Relaxed structures from a DFT study of cleavage through a sheet of S on Al sites in the (111) plane of Al (Fm-3m); 3.63 S per nm² or 1 per 4 primitive cells of the plane, neutral cell, cut between atomic planes 2.30 Å apart

They can include metastable forms, forms that only their symmetry keeps from distorting, and reference structures, such as a clean host or a free molecule. Many lattices were held, and may come from another functional. Learned potentials proposed many of the starting structures, and made any amorphous part.

A slab (27 Al and 1 S atoms), relaxed in r2SCAN with the first 4 atoms held:
28
Lattice="5.6401 0 0 2.82 4.8844 0 0 0 26.3" pbc="T T F"
Al 1.41 0.814 13.158
Al 4.23 0.814 13.158
Al 2.82 3.256 13.158
Al 5.64 3.256 13.158
Al 1.427 0.81 6.208
Al 4.248 0.812 6.2
Al 2.838 3.255 6.204
Al 5.658 3.254 6.199
Al 2.836 1.626 8.531
Al 5.656 1.628 8.526
Al 4.246 4.066 8.525
Al 7.064 4.065 8.524
Al 0.007 0.002 10.835
Al 2.827 0.003 10.838
Al 1.415 2.446 10.837
Al 4.237 2.445 10.841
Al 2.828 1.63 15.452
Al 5.63 1.647 15.472
Al 4.218 4.078 15.475
Al 7.039 4.083 15.486
Al 1.415 2.436 17.708
Al 4.236 2.423 17.811
Al 2.858 4.882 17.784
Al 5.654 4.879 17.797
Al 3.84 0.982 20.125
Al 5.773 3.156 20.081
Al 3.204 4.006 20.305
S 2.034 2.228 21.171

A periodic cell of the crystal with a sheet of the guest (Al27S), relaxed in r2SCAN with its height free:
{"group": "R-3m", "cell": {"a": 5.64, "c": 48.266}, "sites": [["Al", "6c", 0, 0, 0.1431], ["Al", "6c", 0, 0, 0.2862], ["Al", "6c", 0, 0, 0.4281], ["Al", "9e", 0, 0.5, 0], ["Al", "18h", 0.0003, 0.5002, 0.2854], ["Al", "18h", 0.0004, 0.5002, 0.1429], ["Al", "18h", 0.0007, 0.5003, 0.4286], ["S", "3a", 0, 0, 0]]}

A periodic cell of the crystal with a sheet of the guest (27 Al and 1 S atoms), relaxed in r2SCAN with its height free:
28
Lattice="5.6401 0 0 2.82 4.8844 0 -2.82 -1.6281 16.3609" pbc="T T T"
Al 1.226 0.919 1.205
Al 2.606 3.319 1.221
Al 4.059 0.878 1.261
Al 5.446 3.321 1.269
Al 2.683 1.662 3.539
Al 4.099 4.103 3.541
Al 6.93 4.108 3.535
Al 5.52 1.65 3.561
Al -0.103 -0.005 5.843
Al 2.727 -0.004 5.837
Al 1.318 2.439 5.843
Al 4.135 2.438 5.847
Al 1.377 0.772 8.139
Al 4.2 0.765 8.144
Al 2.786 3.216 8.15
Al 5.607 3.217 8.143
Al 1.43 -0.875 10.447
Al 0.001 1.575 10.427
Al 2.835 1.572 10.446
Al -1.395 -0.858 10.451
Al 0.062 -0.079 12.729
Al 1.483 2.344 12.719
Al 2.903 -0.117 12.763
Al 4.331 2.375 12.778
Al 4.178 0.867 15.102
Al 0.219 -1.118 15.187
S 1.89 1.782 15.16
Al 5.602 3.302 15.246
